Relaxed surfaces of LuVO4 (I41/amd)

Miller indices refer to the conventional cell with roughly a = 7.0 Å, c = 6.2 Å. A slab's termination, or an adsorbate's site, needn't be the most stable one. Unless it was free, the lattice is the bulk crystal's, which may come from another functional.

A (100) slab (6 Lu, 24 O and 6 V atoms), relaxed in RPBE:
36
Lattice="6.3097 0 0 0 7.1715 0 0 0 25.0743" pbc="T T F"
O 0.401 1.793 7.687
O 5.909 5.379 7.687
O 4.38 0.469 8.826
O 4.38 3.116 8.826
O 1.93 4.055 8.826
O 1.93 6.702 8.826
V 5.53 1.793 8.881
V 0.78 5.379 8.881
Lu 2.308 1.793 9.042
Lu 4.002 5.379 9.042
O 0.28 1.793 10.291
O 6.03 5.379 10.291
O 2.828 1.793 11.21
O 3.481 5.379 11.21
O 5.029 0.46 12.537
Lu 0.755 1.793 12.537
V 3.938 1.793 12.537
O 5.029 3.126 12.537
O 1.281 4.046 12.537
V 2.371 5.379 12.537
Lu 5.555 5.379 12.537
O 1.281 6.711 12.537
O 2.828 1.793 13.864
O 3.481 5.379 13.864
O 0.28 1.793 14.784
O 6.03 5.379 14.784
Lu 2.308 1.793 16.032
Lu 4.002 5.379 16.032
O 4.38 0.469 16.248
V 5.53 1.793 16.194
O 4.38 3.116 16.248
O 1.93 4.055 16.248
V 0.78 5.379 16.194
O 1.93 6.702 16.248
O 0.401 1.793 17.387
O 5.909 5.379 17.387

A (100) slab with OH added as an adsorbate (1 H, 6 Lu, 25 O and 6 V atoms, net moment 1 μB), relaxed in RPBE with the first 22 atoms held:
38
Lattice="6.3097 0 0 0 7.1715 0 0 0 25.0743" pbc="T T F"
O 0.401 1.793 6.437
O 5.909 5.379 6.437
O 4.38 0.469 7.576
V 5.53 1.793 7.631
O 4.38 3.116 7.576
O 1.93 4.055 7.576
V 0.78 5.379 7.631
O 1.93 6.702 7.576
Lu 2.308 1.793 7.792
Lu 4.002 5.379 7.792
O 0.28 1.793 9.041
O 6.03 5.379 9.041
O 2.828 1.793 9.96
O 3.481 5.379 9.96
O 5.029 0.46 11.287
Lu 0.755 1.793 11.287
V 3.938 1.793 11.287
O 5.029 3.126 11.287
O 1.281 4.046 11.287
V 2.371 5.379 11.287
Lu 5.555 5.379 11.287
O 1.281 6.711 11.287
O 2.844 1.8 12.621
O 3.485 5.369 12.611
O 0.281 1.827 13.548
O 6.031 5.359 13.531
Lu 3.985 5.413 14.758
O 4.438 0.43 14.855
Lu 2.327 1.772 14.876
V 5.548 1.761 14.936
V 0.77 5.375 14.947
O 4.387 3.137 14.99
O 1.898 4.048 15.007
O 1.952 6.683 14.997
O 5.893 5.382 16.137
O 0.365 1.698 16.161
O 3.382 2.128 16.878
H 3.161 2.941 17.372

A (100) slab with OH added as an adsorbate (1 H, 6 Lu, 25 O and 6 V atoms, net moment 1 μB), relaxed in RPBE with the first 22 atoms held:
38
Lattice="6.3097 0 0 0 7.1715 0 0 0 25.0743" pbc="T T F"
O 0.401 1.793 6.437
O 5.909 5.379 6.437
O 4.38 0.469 7.576
V 5.53 1.793 7.631
O 4.38 3.116 7.576
O 1.93 4.055 7.576
V 0.78 5.379 7.631
O 1.93 6.702 7.576
Lu 2.308 1.793 7.792
Lu 4.002 5.379 7.792
O 0.28 1.793 9.041
O 6.03 5.379 9.041
O 2.828 1.793 9.96
O 3.481 5.379 9.96
O 5.029 0.46 11.287
Lu 0.755 1.793 11.287
V 3.938 1.793 11.287
O 5.029 3.126 11.287
O 1.281 4.046 11.287
V 2.371 5.379 11.287
Lu 5.555 5.379 11.287
O 1.281 6.711 11.287
O 2.831 1.792 12.615
O 3.455 5.379 12.63
O 0.299 1.819 13.529
O 6.014 5.366 13.533
Lu 2.347 1.811 14.776
O 4.439 0.464 14.917
V 5.555 1.797 14.939
O 1.898 4.024 14.921
V 0.766 5.341 14.899
Lu 3.975 5.373 14.894
O 1.921 6.714 14.932
O 4.371 3.105 15.039
O 0.431 1.767 16.132
O 5.989 5.32 16.161
O 3.044 6.067 16.894
H 2.281 5.661 17.351

A (100) slab with OH added as an adsorbate (1 H, 6 Lu, 25 O and 6 V atoms, net moment 1 μB), relaxed in RPBE with the first 22 atoms held:
38
Lattice="6.3097 0 0 0 7.1715 0 0 0 25.0743" pbc="T T F"
O 0.401 1.793 6.437
O 5.909 5.379 6.437
O 4.38 0.469 7.576
V 5.53 1.793 7.631
O 4.38 3.116 7.576
O 1.93 4.055 7.576
V 0.78 5.379 7.631
O 1.93 6.702 7.576
Lu 2.308 1.793 7.792
Lu 4.002 5.379 7.792
O 0.28 1.793 9.041
O 6.03 5.379 9.041
O 2.828 1.793 9.96
O 3.481 5.379 9.96
O 5.029 0.46 11.287
Lu 0.755 1.793 11.287
V 3.938 1.793 11.287
O 5.029 3.126 11.287
O 1.281 4.046 11.287
V 2.371 5.379 11.287
Lu 5.555 5.379 11.287
O 1.281 6.711 11.287
O 2.839 1.8 12.627
O 3.468 5.378 12.612
O 5.984 5.301 13.52
O 0.268 1.831 13.562
Lu 2.356 1.782 14.792
Lu 4.009 5.331 14.848
O 1.873 6.736 14.772
O 1.998 4.045 14.938
V 0.823 5.36 14.855
O 4.411 0.443 14.992
V 5.587 1.79 14.99
O 4.428 3.084 15.1
O 6.07 5.376 16.14
O 0.464 1.78 16.175
O 3.674 6.448 16.897
H 4.576 6.445 17.29
